Relaxed structures from a DFT study of interstitial H in amorphous In-Ga-Zn oxide (In:Ga:Zn = 1:1:4)

They can include metastable forms and reference structures, such as a clean host or a free molecule. Learned potentials proposed many of the starting structures, and made any amorphous part.

A periodic cell (Ga12HIn12O84Zn48, charge +1), relaxed in r2SCAN:
157
Lattice="12.551 0 0 0 12.551 0 0 0 12.551" pbc="T T T"
O 6.949 9.217 0.104
O 0.545 8.765 0.16
O 0.675 4.533 0.324
O 10.503 6.149 0.416
In 0.179 6.636 0.432
O 8.66 11.878 0.538
O 10.335 2.846 0.695
In 6.995 5.969 0.666
Zn 1.812 10.177 0.666
O 5.591 11.921 0.688
Zn 3.764 0.031 0.789
Zn 2.103 3.302 0.837
Zn 3.957 5.79 0.848
O 0.103 11.416 0.796
O 5.56 2.371 0.912
Zn 9.276 1.228 1.014
O 7.979 4.334 1.449
Zn 1.111 0.418 1.543
O 2.737 1.596 1.475
Zn 9.938 4.562 1.548
O 10.023 9.65 1.532
Zn 9.977 7.706 1.567
Zn 11.983 9.76 1.729
O 3.232 4.39 1.946
O 5.391 6.517 1.9
O 2.69 11.325 1.914
Ga 6.963 2.934 2.032
O 8.165 7.26 2.055
Zn 6.921 8.843 2.122
O 11.907 7.638 2.237
Ga 9.124 11.102 2.182
O 7.792 1.313 2.365
Zn 6.45 12.357 2.407
In 4.201 2.503 2.7
O 10.04 12.529 2.865
O 7.484 10.675 2.967
O 4.902 0.534 3.279
O 10.225 5.091 3.426
O 0.865 0.582 3.5
O 5.909 3.428 3.476
Zn 2.458 5.003 3.526
Zn 8.528 6.196 3.694
O 5.81 8.469 3.691
O 12.53 10.5 3.68
Ga 5.447 6.624 3.754
In 2.013 11.179 3.83
Zn 11.685 12.382 3.811
In 11.668 6.735 4.044
Zn 8.842 0.845 4.201
O 2.97 3.142 4.362
O 0.972 5.793 4.445
Zn 4.443 9.369 4.525
O 6.913 5.949 4.645
O 3.806 6.145 4.585
O 2.608 9.286 4.605
Zn 1.88 1.633 4.782
Zn 9.79 3.79 4.881
Ga 4.755 0.142 5.044
O 9.812 7.085 5.024
Zn 7.155 10.5 4.956
O 8.449 2.479 5.057
Zn 6.539 2.801 5.183
Zn 2.184 7.514 5.314
O 2.917 12.458 5.284
O 11.664 3.264 5.352
Ga 12.227 9.868 5.402
O 5.261 10.926 5.379
O 10.932 0.42 5.534
O 0.03 8.069 5.533
O 10.381 10.009 5.518
Zn 3.919 4.367 5.623
O 8.175 12.063 5.559
Ga 9.349 8.595 5.96
O 5.696 1.285 6.075
In 0.471 4.579 6.078
O 7.593 9.021 6.169
Ga 11.822 1.72 6.389
Zn 7.132 5.357 6.458
Zn 9.852 11.662 6.459
O 1.103 1.484 6.632
O 5.598 4.081 6.563
O 9 4.558 6.669
O 0.475 10.914 6.719
O 2.311 4.171 6.84
Zn 10.082 6.077 6.871
Zn 7.242 0.504 6.962
Zn 1.929 12.194 7.006
O 2.133 7.298 7.292
Zn 4.71 10.677 7.285
O 11.953 5.8 7.45
Zn 0.218 7.732 7.492
O 5.017 8.776 7.457
O 9.65 7.847 7.627
Ga 6.764 8.21 7.654
Zn 9.288 3.033 7.877
O 11.157 2.329 8
Zn 2.056 2.603 8.092
O 7.064 6.449 8.064
O 6.113 11.859 8.089
Zn 2.304 5.616 8.209
Ga 4.909 3.859 8.28
O 10.231 11.205 8.333
O 3.327 11.721 8.29
O 8.332 1.33 8.354
O 3.92 2.335 8.499
Zn 3.696 7.914 8.546
Zn 12.279 10.866 8.505
O 4.127 5.502 8.738
O 11.921 8.885 8.778
Zn 4.721 0.619 8.893
H 9.93 6.877 8.915
In 9.752 9.312 9.094
O 7.479 9.144 9.173
O 1.283 4.569 9.438
Zn 9.381 0.075 9.492
O 1.129 1.588 9.498
Ga 6.675 10.826 9.478
Ga 11.872 1.907 9.646
In 11.868 5.238 9.59
Zn 7.907 5.445 9.552
O 9.942 6.173 9.604
O 8.779 3.738 9.678
O 6.077 3.947 9.733
Zn 7.37 2.321 9.822
O 2.425 8.782 9.8
Zn 5.216 5.799 10.314
In 2.994 10.843 10.26
O 0.646 10.966 10.26
O 4.985 7.686 10.375
O 10.965 0.557 10.493
O 5.76 1.279 10.49
O 5.183 10.72 10.481
O 8.043 11.522 10.5
O 11.433 3.443 10.628
In 0.424 8.795 10.594
O 12.467 6.764 10.878
Zn 6.76 8.213 10.923
Ga 2.04 1.527 11.106
O 9.849 8.94 11.111
Zn 1.957 4.926 11.187
Zn 9.569 3.101 11.342
O 7.751 6.534 11.309
O 3.062 0.067 11.425
Zn 9.727 7.004 11.417
Zn 3.35 7.964 11.422
O 2.95 3.135 11.493
In 5.083 3.026 11.553
Zn 12.24 12.13 11.608
O 8.172 1.858 11.771
In 6.953 0.21 11.921
O 5.309 5.069 12.116
Zn 8.755 10.171 12.107
O 3.381 9.735 12.204
O 0.586 1.412 12.301
O 2.519 6.453 12.268
Zn 5.25 10.173 12.384
Zn 12.079 3.028 12.508

A periodic cell (Ga12HIn12O84Zn48, charge +1), relaxed in HSE06:
157
Lattice="12.551 0 0 0 12.551 0 0 0 12.551" pbc="T T T"
O 6.93 9.216 0.096
O 0.539 8.768 0.167
O 0.67 4.549 0.338
O 10.493 6.16 0.423
In 0.163 6.645 0.439
O 8.656 11.878 0.538
O 10.334 2.859 0.692
In 6.99 5.96 0.668
Zn 1.813 10.188 0.654
O 5.596 11.936 0.666
Zn 3.762 0.036 0.776
Zn 2.103 3.303 0.836
O 0.111 11.423 0.788
O 5.556 2.384 0.908
Zn 3.956 5.778 0.856
Zn 9.274 1.236 1.012
O 7.968 4.328 1.433
Zn 1.116 0.424 1.538
O 2.744 1.599 1.474
O 10.02 9.653 1.549
Zn 9.926 4.571 1.557
Zn 9.974 7.71 1.579
Zn 11.973 9.769 1.713
O 5.399 6.496 1.901
O 2.693 11.326 1.912
Ga 6.957 2.934 2.027
O 3.219 4.385 1.954
O 8.161 7.255 2.055
Zn 6.923 8.838 2.123
O 11.908 7.621 2.243
Ga 9.12 11.109 2.177
O 7.788 1.317 2.351
Zn 6.448 12.362 2.389
In 4.2 2.507 2.694
O 10.035 12.526 2.868
O 7.485 10.679 2.966
O 4.906 0.544 3.271
O 10.218 5.098 3.436
O 0.862 0.576 3.491
O 5.904 3.421 3.465
Zn 2.454 4.99 3.542
Zn 8.524 6.211 3.707
O 5.786 8.459 3.669
O 12.534 10.5 3.687
Ga 5.442 6.619 3.751
In 2.005 11.176 3.81
Zn 11.682 12.38 3.815
In 11.668 6.728 4.042
Zn 8.838 0.841 4.201
O 2.978 3.131 4.362
O 0.947 5.772 4.449
Zn 4.447 9.386 4.513
O 3.802 6.137 4.584
O 2.609 9.293 4.585
O 6.905 5.958 4.65
Zn 1.883 1.62 4.771
Zn 9.803 3.786 4.891
Ga 4.756 0.138 5.028
O 8.451 2.483 5.032
O 9.828 7.087 5.032
Zn 7.168 10.508 4.963
Zn 6.541 2.792 5.168
Zn 2.185 7.527 5.318
O 2.921 12.437 5.26
O 11.68 3.262 5.367
Ga 12.235 9.857 5.4
O 5.269 10.93 5.375
O 10.956 0.411 5.547
O 0.036 8.06 5.528
O 10.395 9.994 5.533
Zn 3.917 4.362 5.629
O 8.19 12.063 5.572
Ga 9.358 8.588 5.969
O 5.705 1.272 6.052
In 0.46 4.591 6.091
O 7.603 9.011 6.162
Ga 11.836 1.717 6.393
Zn 7.125 5.352 6.461
Zn 9.871 11.653 6.46
O 1.111 1.454 6.622
O 5.598 4.069 6.567
O 9.003 4.556 6.672
O 0.48 10.883 6.728
O 2.288 4.156 6.84
Zn 10.081 6.076 6.883
Zn 7.241 0.503 6.965
Zn 1.938 12.155 6.979
O 2.141 7.293 7.295
Zn 4.724 10.684 7.287
O 11.952 5.798 7.463
Zn 0.224 7.729 7.492
O 5.028 8.784 7.465
O 9.65 7.85 7.638
Ga 6.771 8.216 7.652
Zn 9.298 3.033 7.893
O 11.164 2.32 7.996
Zn 2.083 2.554 8.052
O 7.07 6.457 8.06
O 6.117 11.863 8.097
Zn 2.319 5.6 8.205
Ga 4.919 3.845 8.284
O 10.223 11.187 8.345
O 3.323 11.709 8.29
O 8.331 1.331 8.362
O 3.938 2.319 8.485
Zn 3.699 7.926 8.546
Zn 12.269 10.841 8.509
O 4.136 5.48 8.731
O 11.921 8.869 8.798
Zn 4.72 0.602 8.922
H 9.932 6.88 8.918
In 9.754 9.303 9.101
O 7.479 9.151 9.169
Zn 9.386 0.072 9.498
O 1.133 1.626 9.501
O 1.276 4.636 9.469
Ga 6.674 10.825 9.479
Ga 11.879 1.926 9.645
In 11.874 5.265 9.61
Zn 7.911 5.451 9.554
O 9.946 6.178 9.601
O 8.776 3.744 9.682
O 6.073 3.936 9.741
Zn 7.373 2.322 9.827
O 2.419 8.786 9.805
Zn 5.2 5.792 10.315
In 2.985 10.843 10.254
O 0.65 10.954 10.261
O 4.976 7.679 10.373
O 10.982 0.567 10.48
O 5.757 1.287 10.512
O 5.17 10.721 10.458
O 8.028 11.53 10.504
O 11.432 3.46 10.616
In 0.433 8.795 10.603
O 12.429 6.791 10.904
Zn 6.753 8.203 10.916
Ga 2.042 1.544 11.104
O 9.816 8.941 11.106
Zn 1.956 4.939 11.215
Zn 9.569 3.112 11.345
O 7.741 6.528 11.318
O 3.045 0.07 11.409
Zn 9.723 7.005 11.416
Zn 3.349 7.974 11.425
O 2.957 3.141 11.497
In 5.082 3.031 11.559
Zn 12.258 12.141 11.596
O 8.188 1.845 11.76
In 6.961 0.221 11.918
O 5.305 5.065 12.115
Zn 8.722 10.173 12.101
O 3.376 9.752 12.189
O 0.595 1.437 12.301
O 2.521 6.47 12.285
Zn 5.246 10.194 12.363
Zn 12.073 3.049 12.497

A periodic cell (Ga12HIn12O84Zn48, charge +1), relaxed in r2SCAN:
157
Lattice="12.551 0 0 0 12.551 0 0 0 12.551" pbc="T T T"
O 6.984 9.266 0.082
O 0.576 8.79 0.162
O 0.682 4.536 0.349
O 10.492 6.126 0.447
In 0.183 6.648 0.47
O 8.685 11.948 0.545
In 6.982 5.917 0.623
O 10.349 2.802 0.7
Zn 1.827 10.176 0.67
O 5.596 11.927 0.715
Zn 3.765 0.029 0.773
Zn 2.098 3.289 0.841
Zn 3.947 5.771 0.844
O 0.077 11.428 0.79
O 5.599 2.369 0.917
Zn 9.452 1.181 1.279
O 7.96 4.191 1.275
Zn 1.104 0.405 1.543
O 2.74 1.585 1.473
O 10.005 9.659 1.467
Zn 9.914 4.552 1.552
Zn 9.958 7.701 1.625
Zn 11.982 9.746 1.7
O 5.395 6.419 1.903
O 8.107 7.213 1.933
O 2.686 11.337 1.906
O 3.226 4.371 1.955
Ga 6.947 2.924 2.135
Zn 6.921 8.823 2.082
O 11.935 7.642 2.21
Ga 9.115 11.083 2.179
Zn 6.463 12.367 2.433
O 7.819 1.328 2.452
In 4.187 2.5 2.71
O 10.044 12.519 2.874
O 7.48 10.67 2.961
O 4.917 0.554 3.299
O 0.85 0.575 3.499
O 5.887 3.437 3.531
Zn 2.422 4.99 3.523
O 10.155 5.085 3.455
O 5.78 8.445 3.626
Zn 8.471 6.254 3.651
Ga 5.426 6.601 3.743
O 12.547 10.485 3.658
In 2.017 11.164 3.826
Zn 11.689 12.335 3.845
In 11.63 6.75 4.03
Zn 8.901 0.862 4.315
O 9.736 7.567 4.33
O 2.957 3.133 4.368
O 0.933 5.782 4.431
Zn 4.46 9.36 4.517
O 6.9 5.945 4.647
O 3.783 6.134 4.575
O 2.622 9.281 4.603
Zn 1.863 1.626 4.777
Zn 9.779 3.853 4.953
Zn 7.148 10.527 4.951
Ga 4.74 0.145 5.058
O 8.448 2.505 5.161
Zn 6.529 2.802 5.243
O 11.659 3.259 5.344
Zn 2.167 7.515 5.305
O 2.906 12.451 5.279
Ga 12.206 9.859 5.385
O 10.382 10.117 5.429
O 5.254 10.928 5.377
O 10.869 0.443 5.519
O 0.012 8.061 5.512
Zn 3.891 4.378 5.623
O 8.178 12.061 5.589
Ga 9.336 8.646 5.717
O 5.67 1.282 6.109
In 0.433 4.599 6.091
O 7.58 9.022 6.108
Ga 11.813 1.716 6.368
Zn 7.142 5.366 6.461
Zn 9.859 11.639 6.514
O 1.087 1.452 6.622
O 5.581 4.102 6.57
O 9.035 4.616 6.718
O 0.453 10.909 6.705
O 2.287 4.154 6.848
Zn 7.222 0.482 6.968
Zn 1.92 12.16 7.002
O 2.127 7.281 7.273
O 9.797 7.927 7.31
Zn 4.719 10.659 7.292
O 11.969 5.777 7.49
Zn 9.946 6.067 7.525
Zn 0.18 7.677 7.456
O 5.032 8.761 7.452
Ga 6.794 8.227 7.615
Zn 9.283 2.999 7.829
O 11.138 2.286 7.989
Zn 2.058 2.564 8.055
O 7.15 6.474 8.056
O 6.116 11.844 8.104
Zn 2.273 5.607 8.219
Ga 4.863 3.877 8.273
O 3.332 11.713 8.284
O 8.335 1.299 8.35
O 10.224 11.088 8.358
O 3.915 2.325 8.527
Zn 3.699 7.878 8.518
Zn 12.261 10.817 8.498
O 4.121 5.541 8.725
O 11.979 8.839 8.782
Zn 4.725 0.6 8.913
In 9.818 9.046 9.027
O 7.519 9.137 9.148
Zn 9.416 12.541 9.436
O 1.13 1.57 9.478
O 1.276 4.596 9.481
O 9.981 6.238 9.543
Ga 6.718 10.811 9.482
Ga 11.882 1.899 9.626
In 11.862 5.287 9.645
Zn 8.055 5.492 9.576
Zn 7.293 2.359 9.668
O 8.771 3.682 9.675
O 6.04 3.934 9.716
O 2.463 8.775 9.798
Zn 5.281 5.811 10.279
In 3.014 10.836 10.255
O 0.645 10.973 10.251
O 5.035 7.691 10.398
O 10.911 0.61 10.517
O 5.818 1.288 10.508
O 5.215 10.757 10.484
O 8.045 11.573 10.523
O 11.487 3.43 10.632
In 0.462 8.796 10.602
O 12.474 6.788 10.941
Zn 6.821 8.219 10.925
Ga 2.034 1.521 11.09
O 9.855 8.921 11.082
Zn 1.956 4.953 11.213
Zn 9.678 3.039 11.272
O 7.766 6.518 11.297
O 3.099 0.085 11.394
Zn 9.793 6.965 11.387
Zn 3.392 7.962 11.42
In 5.04 3.016 11.549
O 2.93 3.129 11.497
Zn 12.222 12.131 11.593
In 6.959 0.187 11.944
O 8.097 2.01 11.893
O 5.287 5.05 12.085
Zn 8.826 10.187 12.095
O 3.402 9.747 12.197
O 0.589 1.398 12.289
O 2.528 6.473 12.286
Zn 5.27 10.177 12.376
H 7.741 2.718 12.463
Zn 12.104 3.026 12.529

A periodic cell (Ga12HIn12O84Zn48, charge +1), relaxed in HSE06:
157
Lattice="12.551 0 0 0 12.551 0 0 0 12.551" pbc="T T T"
O 6.965 9.262 0.074
O 0.569 8.791 0.162
O 0.678 4.547 0.357
O 10.487 6.136 0.447
In 0.171 6.654 0.469
O 8.68 11.947 0.541
In 6.983 5.91 0.627
O 10.35 2.813 0.7
Zn 1.826 10.186 0.655
O 5.601 11.941 0.694
Zn 3.764 0.032 0.763
Zn 2.102 3.292 0.837
O 0.086 11.431 0.782
O 5.595 2.382 0.914
Zn 3.951 5.76 0.853
Zn 9.447 1.189 1.282
O 7.954 4.192 1.274
Zn 1.113 0.408 1.538
O 2.751 1.589 1.47
O 9.997 9.663 1.473
Zn 9.91 4.56 1.56
Zn 9.956 7.702 1.624
Zn 11.971 9.751 1.68
O 5.407 6.405 1.904
O 8.107 7.21 1.936
O 2.685 11.339 1.904
O 3.216 4.368 1.961
Ga 6.942 2.924 2.129
Zn 6.919 8.816 2.082
O 11.936 7.631 2.208
Ga 9.108 11.092 2.172
O 7.812 1.331 2.439
Zn 6.459 12.372 2.418
In 4.185 2.506 2.705
O 10.039 12.52 2.872
O 7.481 10.675 2.959
O 4.917 0.562 3.289
O 0.848 0.573 3.488
O 5.88 3.432 3.519
Zn 2.42 4.982 3.537
O 10.158 5.091 3.46
O 5.757 8.437 3.606
Zn 8.472 6.265 3.661
Ga 5.425 6.596 3.74
O 12.548 10.488 3.666
In 2.008 11.163 3.807
Zn 11.688 12.338 3.842
In 11.633 6.751 4.021
Zn 8.898 0.86 4.317
O 2.964 3.125 4.366
O 0.909 5.766 4.43
O 9.752 7.547 4.368
Zn 4.463 9.377 4.503
O 3.781 6.129 4.572
O 2.622 9.29 4.58
O 6.895 5.952 4.651
Zn 1.866 1.616 4.768
Ga 4.74 0.141 5.04
Zn 9.79 3.857 4.965
Zn 7.159 10.532 4.956
O 8.448 2.515 5.127
Zn 6.529 2.797 5.226
Zn 2.17 7.532 5.311
O 2.909 12.434 5.256
O 11.671 3.262 5.366
Ga 12.215 9.85 5.383
O 5.26 10.932 5.372
O 10.888 0.442 5.523
O 0.018 8.055 5.508
O 10.396 10.097 5.451
Zn 3.892 4.375 5.627
O 8.19 12.06 5.598
Ga 9.345 8.636 5.738
O 5.678 1.271 6.082
In 0.425 4.615 6.098
O 7.587 9.015 6.102
Ga 11.824 1.716 6.373
Zn 7.14 5.365 6.467
Zn 9.877 11.635 6.506
O 1.092 1.43 6.613
O 5.581 4.092 6.574
O 9.04 4.615 6.73
O 0.459 10.885 6.711
O 2.266 4.146 6.844
Zn 7.218 0.481 6.968
Zn 1.93 12.131 6.977
O 2.136 7.28 7.277
O 9.77 7.929 7.343
Zn 4.732 10.665 7.293
O 11.977 5.778 7.502
Zn 9.957 6.067 7.541
Zn 0.189 7.678 7.458
O 5.044 8.768 7.462
Ga 6.803 8.231 7.616
Zn 9.295 3.003 7.855
O 11.144 2.27 7.99
Zn 2.077 2.529 8.025
O 7.151 6.48 8.058
O 6.116 11.85 8.11
Zn 2.284 5.595 8.212
Ga 4.868 3.865 8.276
O 3.327 11.7 8.284
O 8.331 1.301 8.353
O 10.224 11.088 8.363
O 3.928 2.31 8.51
Zn 3.707 7.887 8.522
Zn 12.259 10.799 8.5
O 4.125 5.521 8.721
O 11.975 8.829 8.797
Zn 4.717 0.584 8.943
In 9.817 9.068 9.031
O 7.514 9.149 9.145
Zn 9.419 12.544 9.44
O 1.133 1.599 9.483
O 1.274 4.646 9.506
Ga 6.714 10.815 9.483
Ga 11.887 1.91 9.629
Zn 8.057 5.49 9.581
O 9.987 6.2 9.555
Zn 7.288 2.354 9.673
O 8.758 3.675 9.689
O 6.028 3.921 9.724
In 11.873 5.301 9.66
O 2.455 8.779 9.802
In 3.005 10.834 10.249
Zn 5.263 5.803 10.283
O 0.65 10.96 10.252
O 5.023 7.684 10.395
O 10.927 0.612 10.509
O 5.816 1.294 10.53
O 5.202 10.758 10.463
O 8.032 11.581 10.523
O 11.483 3.439 10.625
In 0.468 8.793 10.606
Zn 6.813 8.207 10.914
O 12.451 6.807 10.956
Ga 2.038 1.533 11.088
O 9.825 8.92 11.07
Zn 1.959 4.962 11.235
Zn 9.675 3.055 11.281
O 7.754 6.511 11.305
O 3.086 0.085 11.378
Zn 9.789 6.965 11.377
Zn 3.387 7.972 11.424
O 2.942 3.132 11.498
In 5.043 3.022 11.557
Zn 12.241 12.137 11.583
In 6.969 0.195 11.942
O 8.1 2.005 11.905
O 5.29 5.048 12.087
Zn 8.798 10.179 12.097
O 3.397 9.762 12.184
O 0.601 1.418 12.29
O 2.533 6.485 12.302
Zn 5.266 10.196 12.355
H 7.734 2.706 12.469
Zn 12.101 3.04 12.517

A periodic cell (Ga12HIn12O84Zn48, charge +1), relaxed in r2SCAN:
157
Lattice="12.551 0 0 0 12.551 0 0 0 12.551" pbc="T T T"
O 0.639 8.8 0.145
O 7.037 9.295 0.102
O 0.682 4.539 0.313
O 10.06 6.147 0.292
In 0.45 6.674 0.493
O 8.698 11.93 0.546
O 10.312 2.873 0.717
Zn 1.88 10.197 0.662
O 5.617 11.937 0.683
Zn 3.782 0.024 0.792
Zn 2.053 3.225 0.846
In 6.829 5.891 0.801
O 0.129 11.411 0.753
Zn 3.874 5.722 0.879
O 5.529 2.356 0.968
Zn 9.294 1.25 1.096
Zn 1.088 0.402 1.538
O 2.723 1.549 1.503
Zn 9.855 7.691 1.541
O 10.021 9.643 1.478
O 7.907 4.319 1.567
Zn 9.859 4.591 1.551
Zn 11.981 9.74 1.658
O 2.741 11.304 1.929
O 3.142 4.337 1.971
O 5.229 6.476 1.981
O 7.998 7.247 1.978
Ga 6.923 2.895 2.109
O 11.88 7.508 2.08
Zn 6.917 8.882 2.135
Ga 9.138 11.096 2.179
O 7.797 1.309 2.437
Zn 6.455 12.355 2.418
In 4.163 2.476 2.737
O 10.037 12.537 2.865
O 7.494 10.677 2.968
O 4.912 0.523 3.307
O 0.839 0.545 3.496
O 5.862 3.394 3.545
O 10.156 5.089 3.46
Zn 2.408 4.962 3.564
Zn 8.436 6.225 3.644
O 12.53 10.456 3.611
O 5.774 8.477 3.687
Ga 5.38 6.641 3.814
In 1.995 11.157 3.817
Zn 11.664 12.333 3.827
In 11.591 6.732 3.969
Zn 8.876 0.865 4.263
O 9.705 7.579 4.271
O 2.937 3.115 4.398
O 0.903 5.78 4.418
Zn 4.408 9.383 4.509
O 3.743 6.125 4.631
O 2.577 9.265 4.599
O 6.867 5.963 4.672
Zn 1.844 1.598 4.779
Zn 9.77 3.83 4.937
Zn 7.138 10.522 4.963
Ga 4.739 0.131 5.068
O 8.441 2.484 5.178
Zn 6.517 2.78 5.244
O 11.654 3.237 5.327
Zn 2.114 7.489 5.271
Ga 12.183 9.847 5.346
O 2.901 12.433 5.273
O 10.364 10.122 5.391
O 5.243 10.913 5.39
O 10.882 0.429 5.522
O 12.516 8.041 5.467
O 8.157 12.073 5.572
Zn 3.883 4.348 5.656
Ga 9.331 8.639 5.677
O 5.657 1.267 6.135
In 0.405 4.594 6.076
O 7.593 9.029 6.145
Ga 11.801 1.709 6.377
Zn 7.145 5.341 6.465
Zn 9.839 11.643 6.481
O 1.074 1.407 6.622
O 5.577 4.098 6.596
O 9.038 4.621 6.702
O 0.456 10.86 6.681
O 2.248 4.136 6.855
Zn 7.245 0.501 6.979
Zn 1.92 12.112 6.985
O 2.063 7.249 7.241
O 9.873 7.934 7.258
Zn 4.735 10.648 7.299
Zn 0.105 7.666 7.415
O 11.955 5.749 7.502
Zn 9.944 6.072 7.506
O 5.033 8.742 7.485
Ga 6.794 8.213 7.632
Zn 9.264 2.999 7.832
O 11.147 2.324 7.989
Zn 2.065 2.504 8.009
O 7.175 6.468 8.062
O 6.144 11.82 8.09
Zn 2.252 5.581 8.212
Ga 4.873 3.881 8.306
O 10.232 11.1 8.32
O 3.347 11.711 8.269
O 8.339 1.307 8.379
Zn 3.618 7.846 8.389
O 3.912 2.333 8.497
Zn 12.258 10.815 8.48
O 4.104 5.562 8.742
O 11.996 8.823 8.798
Zn 4.76 0.622 8.852
In 9.813 9.087 8.958
O 7.545 9.102 9.165
Zn 9.416 12.546 9.45
O 1.129 1.618 9.49
O 1.251 4.66 9.525
Zn 8.11 5.535 9.544
O 9.998 6.31 9.542
Ga 6.733 10.792 9.475
Ga 11.865 1.899 9.632
O 8.78 3.749 9.643
In 11.829 5.233 9.641
Zn 7.367 2.343 9.82
O 6.023 3.94 9.767
O 2.543 8.723 9.788
In 3.061 10.839 10.242
O 0.72 10.951 10.207
Zn 5.272 5.764 10.316
O 11 0.505 10.447
O 5.765 1.261 10.48
O 5.227 10.697 10.458
O 8.06 11.536 10.51
O 11.408 3.411 10.641
O 5.194 7.622 10.559
In 0.559 8.807 10.568
O 12.364 6.823 11.008
Zn 6.938 8.235 10.998
O 9.915 9.047 11.023
Ga 2.04 1.514 11.091
Zn 2.024 4.864 11.22
Zn 9.544 3.112 11.342
Zn 10.427 7.223 11.282
O 3.058 0.054 11.431
O 7.757 6.389 11.423
Zn 3.507 7.962 11.409
O 2.966 3.102 11.517
In 5.1 2.982 11.586
Zn 12.272 12.102 11.564
O 8.106 1.944 11.799
In 6.991 0.22 11.916
H 8.649 6.28 11.873
Zn 8.844 10.239 12.072
O 5.247 5.028 12.16
O 2.53 6.478 12.245
O 3.438 9.737 12.185
O 0.592 1.439 12.303
Zn 5.31 10.186 12.365
Zn 12.052 3.04 12.516

A periodic cell (Ga12HIn12O84Zn48, charge +1), relaxed in HSE06:
157
Lattice="12.551 0 0 0 12.551 0 0 0 12.551" pbc="T T T"
O 7.017 9.285 0.092
O 0.633 8.807 0.15
O 0.682 4.553 0.319
O 9.989 6.154 0.272
In 0.47 6.686 0.491
O 8.693 11.92 0.541
Zn 1.88 10.212 0.648
O 10.312 2.889 0.71
O 0.135 11.421 0.744
O 5.62 11.947 0.663
Zn 3.781 0.028 0.783
Zn 2.054 3.223 0.843
In 6.834 5.887 0.807
Zn 3.883 5.705 0.892
O 5.522 2.365 0.963
Zn 9.279 1.259 1.071
Zn 1.094 0.409 1.534
O 2.732 1.551 1.503
O 7.893 4.307 1.545
Zn 9.847 7.687 1.534
O 10.016 9.641 1.49
Zn 9.841 4.598 1.556
Zn 11.968 9.759 1.636
O 2.739 11.306 1.928
O 3.13 4.331 1.977
O 5.243 6.455 1.986
O 7.993 7.244 1.992
Ga 6.914 2.891 2.103
O 11.873 7.466 2.063
Zn 6.912 8.877 2.14
Ga 9.13 11.1 2.171
O 7.792 1.309 2.418
Zn 6.451 12.357 2.402
In 4.161 2.479 2.732
O 10.03 12.528 2.867
O 7.493 10.678 2.966
O 4.914 0.529 3.298
O 0.837 0.54 3.488
O 5.854 3.388 3.532
O 10.152 5.093 3.463
Zn 2.407 4.949 3.58
O 12.532 10.454 3.614
Zn 8.434 6.242 3.664
O 5.746 8.466 3.67
Ga 5.378 6.634 3.815
In 1.986 11.156 3.799
Zn 11.66 12.334 3.828
In 11.593 6.724 3.956
Zn 8.87 0.862 4.255
O 9.726 7.561 4.31
O 2.946 3.104 4.398
O 0.883 5.765 4.415
Zn 4.411 9.402 4.503
O 3.741 6.118 4.629
O 2.577 9.273 4.575
O 6.861 5.967 4.683
Zn 1.847 1.587 4.773
Zn 9.781 3.831 4.947
Zn 7.149 10.531 4.97
Ga 4.74 0.129 5.052
O 8.442 2.492 5.144
Zn 6.519 2.776 5.228
O 11.668 3.241 5.345
Zn 2.119 7.5 5.272
Ga 12.195 9.835 5.341
O 2.904 12.415 5.252
O 10.38 10.104 5.414
O 5.249 10.919 5.387
O 10.909 0.426 5.532
O 12.521 8.031 5.461
O 8.171 12.075 5.582
Zn 3.887 4.343 5.661
Ga 9.342 8.633 5.697
O 5.665 1.258 6.108
In 0.4 4.607 6.081
O 7.599 9.021 6.135
Ga 11.815 1.71 6.382
Zn 7.144 5.341 6.478
Zn 9.858 11.643 6.475
O 1.082 1.391 6.618
O 5.581 4.087 6.603
O 9.044 4.62 6.713
O 0.467 10.833 6.685
O 2.231 4.13 6.85
Zn 7.242 0.503 6.979
Zn 1.929 12.088 6.963
O 2.08 7.255 7.243
O 9.844 7.937 7.291
Zn 4.748 10.655 7.301
Zn 0.124 7.667 7.416
O 11.969 5.751 7.509
Zn 9.961 6.072 7.516
O 5.046 8.751 7.494
Ga 6.805 8.218 7.631
Zn 9.277 3.005 7.859
O 11.154 2.312 7.989
Zn 2.08 2.482 7.991
O 7.18 6.476 8.069
O 6.144 11.829 8.098
Zn 2.271 5.574 8.2
Ga 4.882 3.866 8.31
O 10.233 11.101 8.326
O 3.341 11.698 8.272
O 8.337 1.311 8.383
Zn 3.628 7.862 8.399
O 3.924 2.319 8.482
Zn 12.257 10.794 8.478
O 4.112 5.538 8.737
O 11.994 8.81 8.811
Zn 4.753 0.608 8.883
In 9.812 9.107 8.963
O 7.542 9.114 9.161
Zn 9.419 0 9.458
O 1.132 1.648 9.498
O 1.258 4.717 9.544
O 10.015 6.281 9.547
Ga 6.729 10.794 9.474
Ga 11.87 1.912 9.634
Zn 8.12 5.542 9.557
O 8.767 3.749 9.657
In 11.847 5.25 9.653
Zn 7.366 2.338 9.829
O 6.012 3.923 9.779
O 2.528 8.728 9.795
In 3.051 10.836 10.238
O 0.72 10.938 10.208
Zn 5.258 5.756 10.319
O 11.012 0.517 10.443
O 5.213 10.698 10.438
O 5.762 1.266 10.505
O 5.17 7.616 10.544
O 8.047 11.54 10.509
O 11.413 3.427 10.628
In 0.556 8.808 10.574
O 12.356 6.838 11.03
Zn 6.914 8.222 10.987
O 9.899 9.045 11.014
Ga 2.042 1.526 11.092
Zn 2.025 4.87 11.241
Zn 9.543 3.132 11.348
Zn 10.416 7.219 11.271
O 3.04 0.052 11.418
O 7.747 6.395 11.432
Zn 3.497 7.971 11.413
O 2.973 3.106 11.518
In 5.098 2.988 11.593
Zn 12.286 12.109 11.552
O 8.132 1.915 11.796
In 6.995 0.223 11.912
H 8.636 6.29 11.898
Zn 8.815 10.229 12.066
O 5.251 5.028 12.163
O 3.433 9.751 12.172
O 0.603 1.465 12.309
O 2.534 6.489 12.272
Zn 5.306 10.203 12.345
Zn 12.048 3.06 12.505
